Relaxed point defects in ZnNi3N (Pm-3m)

Each is one defect in a periodic cell, named by the atoms that it adds and removes. Nearby atoms may have rearranged, and its site needn't be the most stable one. Unless it was free, the lattice is the bulk crystal's, which may come from another functional.

One N vacancy (N15Ni48Zn16), relaxed in r2SCAN:
79
Lattice="-7.4493 -7.4493 0 0 7.4493 7.4493 -7.4493 0 -7.4493" pbc="T T T"
Zn -14.873 -7.424 -7.424
Ni -13.036 -5.587 -7.385
Zn -11.2 -3.75 -7.424
Ni -13.036 -7.385 -5.587
Ni -14.834 -5.587 -5.587
Ni -11.239 -5.587 -5.587
Ni -13.036 -3.789 -5.587
Ni -9.318 -3.73 -5.587
N -9.312 -1.862 -5.587
Ni -7.444 -1.856 -5.587
Zn -11.2 -7.424 -3.75
Ni -13.036 -5.587 -3.789
Zn -14.873 -3.75 -3.75
Zn -11.2 -3.75 -3.75
Zn -7.424 0.026 -3.75
Ni -9.318 -5.587 -3.73
Ni -9.312 -1.862 -3.726
Ni -5.587 -1.856 -3.73
N -9.312 -5.587 -1.862
Ni -7.444 -5.587 -1.856
Ni -9.312 -3.726 -1.862
Ni -5.587 -3.73 -1.856
N -13.036 -1.862 -1.862
Ni -11.175 -1.862 -1.862
N -9.312 -1.862 -1.862
Ni -7.448 -1.862 -1.862
N -5.587 -1.862 -1.862
Ni -3.726 -1.862 -1.862
Ni -9.312 0.001 -1.862
Ni -5.587 0.005 -1.868
Ni -1.862 0.001 -1.862
N -9.312 1.862 -1.862
Ni -7.444 1.862 -1.868
N -5.587 1.862 -1.92
Ni -3.73 1.862 -1.868
Ni -5.587 3.72 -1.868
Zn -7.424 -3.75 0.026
Ni -9.312 -1.862 0.001
Ni -5.587 -1.868 0.005
Ni -1.862 -1.862 0.001
Zn -11.2 0.026 0.026
Zn -7.448 0.001 0.001
Zn -3.726 0.001 0.001
Ni -9.318 1.862 0.005
Ni -5.587 1.862 -0.009
Ni -1.856 1.862 0.005
Zn -7.448 3.724 0.001
Zn -3.726 3.724 0.001
Ni -5.587 5.593 0.005
N -9.312 -1.862 1.862
Ni -7.444 -1.868 1.862
N -5.587 -1.92 1.862
Ni -3.73 -1.868 1.862
Ni -9.318 0.005 1.862
Ni -5.587 -0.009 1.862
Ni -1.856 0.005 1.862
N -9.37 1.862 1.862
Ni -7.459 1.862 1.862
N -5.587 1.862 1.862
Ni -3.715 1.862 1.862
N -1.804 1.862 1.862
Ni -5.587 3.734 1.862
Ni -1.856 3.72 1.862
N -5.587 5.645 1.862
Ni -3.73 5.593 1.862
Ni -5.587 -1.868 3.72
Zn -7.448 0.001 3.724
Zn -3.726 0.001 3.724
Ni -5.587 1.862 3.734
Ni -1.856 1.862 3.72
Zn -7.448 3.724 3.724
Zn -3.726 3.724 3.724
Ni -1.862 5.587 3.724
Ni -5.587 0.005 5.593
N -5.587 1.862 5.645
Ni -3.73 1.862 5.593
Ni -1.862 3.724 5.587
N -1.862 5.587 5.587
Ni 0.001 5.587 5.587
